Relaxed structures: Pnma ZrGe(110) on R32 Ni3S2(01-12)

1 cell of ZrGe(110) on 2 of Ni3S2(01-12), with [001] along [2-1-10]; the film is strained by +4.8% and −0.5% in the plane and −0.9% along its normal. The learned potential PET-MAD placed the film on the substrate, for up to three pairs of terminations. DFT then relaxed up to 6 Å on each side of the interface, with the rest of the substrate held and the rest of the film rigid, and the same atoms of each slab alone.

The interface (14 Ge, 30 Ni, 20 S and 14 Zr atoms), relaxed in r2SCAN+rVV10:
78
Lattice="0 5.6594 0 -8.0427 0 0 0 0 38.4" pbc="T T F"
Ni -6.493 2.153 6.662
Ni -2.472 2.153 6.662
S -4.521 2.856 6.852
S -0.499 2.856 6.852
S -6.792 0.067 7.096
S -2.77 0.067 7.096
Ni -4.769 4.9 7.633
Ni -0.748 4.9 7.633
Ni -7.901 1.425 8.483
Ni -3.879 1.425 8.483
Ni -6.812 4.926 9.15
Ni -2.791 4.926 9.15
S -6.911 2.82 9.93
S -2.89 2.82 9.93
S -4.836 5.646 9.857
S -0.815 5.646 9.857
Ni -4.915 2.097 10.605
Ni -0.894 2.097 10.605
Ni -7.905 4.273 11.309
Ni -3.884 4.273 11.309
Ni -6.91 2.108 12.049
Ni -2.888 2.108 12.049
S -4.915 2.83 12.729
S -0.894 2.83 12.729
S -6.954 0 12.768
S -2.933 0 12.768
Ni -4.96 4.937 13.448
Ni -0.938 4.937 13.448
Ni -7.965 1.444 14.177
Ni -3.943 1.444 14.177
Ni -2.952 4.935 14.938
Ni -6.948 4.95 14.864
S -4.986 0.009 15.586
S -0.948 0.034 15.569
S -6.979 2.846 15.584
S -3.01 2.834 15.667
Ni -4.993 2.125 16.268
Ni -1.002 2.134 16.356
Ni -7.942 4.37 16.963
Ni -4.155 4.258 17.081
Ni -6.901 2.197 17.669
Ni -3.064 2.222 17.922
S -1.068 3.18 18.312
S -3.335 0.051 18.477
S -7.025 0.157 18.615
S -5.075 2.874 18.69
Ni -1.144 5.416 18.791
Ni -5.181 4.874 19.57
Ni -7.977 1.992 19.71
Ni -4.082 1.518 20.171
Zr -2.739 3.955 20.529
Ge -1.865 1.079 20.555
Zr -7.566 5.476 21.198
Ge -0.369 2.927 21.716
Ge -4.954 5.648 21.813
Zr -5.715 2.754 22.246
Zr -2.728 1.329 22.986
Ge -3.468 4.051 23.251
Ge -0.023 1.17 23.601
Zr -0.824 4.153 24.083
Zr -5.758 5.573 24.496
Ge -6.541 2.874 24.94
Ge -3.139 0.033 25.356
Zr -3.911 2.74 25.725
Zr -0.803 1.293 26.239
Ge -1.625 3.976 26.665
Ge -6.221 1.12 26.977
Zr -7.032 4.106 27.436
Zr -3.929 5.565 27.943
Ge -4.712 2.811 28.318
Ge -1.276 0.057 28.658
Zr -2.075 2.722 29.093
Zr -7.063 1.365 29.53
Ge -7.863 4.132 30.227
Zr -5.126 4.126 30.605
Ge -4.59 1.223 30.681
Zr -2.264 5.497 31.134
Ge -2.852 2.673 31.778

The strained slab of Pnma ZrGe(110) alone (14 Ge and 14 Zr atoms), relaxed in r2SCAN+rVV10:
28
Lattice="0 5.6594 0 -8.0427 0 0 0 0 25.6" pbc="T T F"
Ge -1.938 1.409 7.016
Zr -2.566 4.276 7.643
Ge -0.224 2.9 8.1
Zr -7.72 5.638 8.156
Ge -5.003 5.653 8.547
Zr -5.783 2.763 9.23
Zr -2.734 1.397 9.677
Ge -3.53 4.073 10.117
Ge -0.09 1.312 10.439
Zr -0.859 4.219 10.832
Zr -5.829 5.637 11.333
Ge -6.625 2.938 11.81
Ge -3.185 0.091 12.117
Zr -3.972 2.792 12.539
Zr -0.864 1.346 13.053
Ge -1.686 4.028 13.479
Ge -6.282 1.173 13.791
Zr -7.093 4.159 14.25
Zr -3.99 5.618 14.757
Ge -4.773 2.864 15.132
Ge -1.337 0.11 15.472
Zr -2.136 2.775 15.907
Zr -7.124 1.418 16.344
Ge -7.924 4.185 17.041
Zr -5.187 4.179 17.419
Ge -4.651 1.276 17.495
Zr -2.325 5.549 17.948
Ge -2.913 2.726 18.592

The interface (14 Ge, 30 Ni, 20 S and 14 Zr atoms), relaxed in r2SCAN+rVV10:
78
Lattice="0 5.6594 0 -8.0427 0 0 0 0 38.4" pbc="T T F"
Ni -6.493 2.153 6.84
Ni -2.472 2.153 6.84
S -4.521 2.856 7.029
S -0.499 2.856 7.029
S -6.792 0.067 7.273
S -2.77 0.067 7.273
Ni -4.769 4.9 7.811
Ni -0.748 4.9 7.811
Ni -7.901 1.425 8.661
Ni -3.879 1.425 8.661
Ni -6.812 4.926 9.328
Ni -2.791 4.926 9.328
S -4.836 5.646 10.034
S -0.815 5.646 10.034
S -6.911 2.82 10.107
S -2.89 2.82 10.107
Ni -4.915 2.097 10.782
Ni -0.894 2.097 10.782
Ni -7.905 4.273 11.486
Ni -3.884 4.273 11.486
Ni -6.91 2.108 12.227
Ni -2.888 2.108 12.227
S -6.954 0 12.946
S -2.933 0 12.946
S -4.915 2.83 12.907
S -0.894 2.83 12.907
Ni -4.96 4.937 13.626
Ni -0.938 4.937 13.626
Ni -7.965 1.444 14.355
Ni -3.943 1.444 14.355
Ni -6.955 4.938 15.082
Ni -2.931 4.93 15.07
S -0.92 0.009 15.765
S -7.007 2.837 15.797
S -2.974 2.83 15.787
S -4.962 5.644 15.753
Ni -4.995 2.087 16.465
Ni -0.992 2.125 16.516
Ni -7.981 4.281 17.243
Ni -4.003 4.259 17.215
Ni -6.98 2.085 17.887
Ni -2.983 2.146 17.992
S -2.888 0.006 18.433
S -5.015 2.778 18.587
S -6.98 0.018 18.7
S -1.001 2.927 18.709
Ni -0.956 4.995 19.386
Ni -5.14 4.879 19.558
Ni -7.983 1.591 19.999
Ni -5.551 1.838 20.583
Zr -3.188 0.646 20.758
Ge -3.914 3.463 21.053
Ge -0.661 0.173 21.562
Zr -1.319 3.223 21.799
Zr -6.196 4.845 22.16
Ge -6.995 2.093 22.457
Ge -3.635 4.9 23.141
Zr -4.427 1.957 23.499
Zr -1.336 0.509 24.079
Ge -2.095 3.198 24.425
Ge -6.704 0.341 24.709
Zr -7.483 3.261 25.126
Zr -4.421 4.714 25.707
Ge -5.192 2.029 26.121
Ge -1.752 4.866 26.451
Zr -2.538 1.89 26.837
Zr -7.525 0.441 27.403
Ge -0.265 3.171 27.819
Ge -4.887 0.293 28.078
Zr -5.683 3.293 28.545
Zr -2.58 4.732 29.063
Ge -3.372 1.999 29.415
Ge -0.009 4.826 30.084
Zr -0.73 1.905 30.205
Zr -5.687 0.479 30.633
Ge -6.475 3.17 31.313
Ge -3.041 0.644 31.59
Zr -3.826 3.452 31.599

The strained slab of Pnma ZrGe(110) alone (14 Ge and 14 Zr atoms), relaxed in r2SCAN+rVV10:
28
Lattice="0 5.6594 0 -8.0427 0 0 0 0 24" pbc="T T F"
Zr -3.19 0.576 6.669
Ge -4.004 3.454 6.675
Ge -0.567 0.31 6.97
Zr -1.354 3.312 7.618
Zr -6.294 4.713 8.074
Ge -7.021 1.96 8.183
Ge -3.663 4.783 8.85
Zr -4.445 1.86 9.194
Zr -1.356 0.453 9.721
Ge -2.134 3.148 10.175
Ge -6.772 0.347 10.467
Zr -7.531 3.254 10.881
Zr -4.472 4.703 11.422
Ge -5.24 2.01 11.844
Ge -1.801 4.847 12.174
Zr -2.587 1.871 12.56
Zr -7.573 0.422 13.125
Ge -0.314 3.153 13.541
Ge -4.936 0.274 13.801
Zr -5.732 3.275 14.267
Zr -2.629 4.713 14.785
Ge -3.42 1.98 15.137
Ge -0.057 4.807 15.807
Zr -0.778 1.886 15.928
Zr -5.736 0.46 16.356
Ge -6.523 3.152 17.035
Ge -3.089 0.625 17.313
Zr -3.874 3.433 17.322

The interface (14 Ge, 30 Ni, 20 S and 14 Zr atoms), relaxed in r2SCAN+rVV10:
78
Lattice="0 5.6594 0 -8.0427 0 0 0 0 40.32" pbc="T T F"
S -6.987 0.075 7.361
S -2.965 0.075 7.361
Ni -4.98 5.271 8.021
Ni -0.959 5.271 8.021
Ni -7.711 1.447 8.893
Ni -3.69 1.447 8.893
Ni -6.91 4.856 9.441
Ni -2.889 4.856 9.441
S -6.881 2.838 10.221
S -2.86 2.838 10.221
S -4.897 5.641 10.157
S -0.876 5.641 10.157
Ni -4.906 2.088 10.886
Ni -0.885 2.088 10.886
Ni -7.934 4.27 11.599
Ni -3.912 4.27 11.599
Ni -6.904 2.113 12.337
Ni -2.883 2.113 12.337
S -4.915 2.83 13.02
S -0.894 2.83 13.02
S -6.954 0 13.059
S -2.933 0 13.059
Ni -4.96 4.937 13.739
Ni -0.938 4.937 13.739
Ni -7.965 1.444 14.468
Ni -3.943 1.444 14.468
Ni -6.949 4.937 15.197
Ni -2.927 4.937 15.197
S -4.954 0 15.877
S -0.933 0 15.877
S -7.005 2.837 15.913
S -2.972 2.826 15.902
Ni -4.985 2.099 16.58
Ni -0.986 2.115 16.626
Ni -8.005 4.294 17.35
Ni -3.973 4.257 17.319
Ni -6.976 2.117 18.032
Ni -3.001 2.098 18.135
S -4.996 2.834 18.677
S -1.026 2.931 18.736
S -3.038 5.631 18.724
S -7.031 0.057 18.801
Ni -1.007 5.023 19.498
Ni -5.137 4.835 19.576
Ni -0.011 1.744 20.184
Ni -4.388 2.552 20.751
Ni -3.031 5.001 20.846
Ni -7.085 5.369 21.137
S -4.937 0.492 21.388
Ge -6.528 3.132 21.386
S -1.157 0.504 21.487
Zr -1.111 3.483 22.031
Ge -3.741 3.565 22.726
Zr -3.037 0.709 23.228
Zr -6.069 4.915 23.708
Ge -5.385 1.972 24.163
Ge -0.668 4.855 24.409
Zr -7.983 2.088 24.94
Zr -2.989 3.481 25.368
Ge -2.204 0.763 25.827
Ge -5.633 3.594 26.16
Zr -4.839 0.639 26.602
Zr -7.952 4.844 27.074
Ge -7.165 1.879 27.525
Ge -2.562 4.702 27.855
Zr -1.776 2.018 28.241
Zr -4.832 3.467 28.807
Ge -4.049 0.737 29.223
Ge -7.47 3.615 29.482
Zr -6.674 0.615 29.948
Zr -1.734 4.835 30.466
Ge -0.943 1.909 30.818
Ge -4.306 4.742 31.488
Zr -3.584 2.003 31.609
Zr -6.67 3.429 32.037
Ge -5.882 0.738 32.717
Zr -0.488 0.456 33.003
Ge -1.274 3.264 32.994
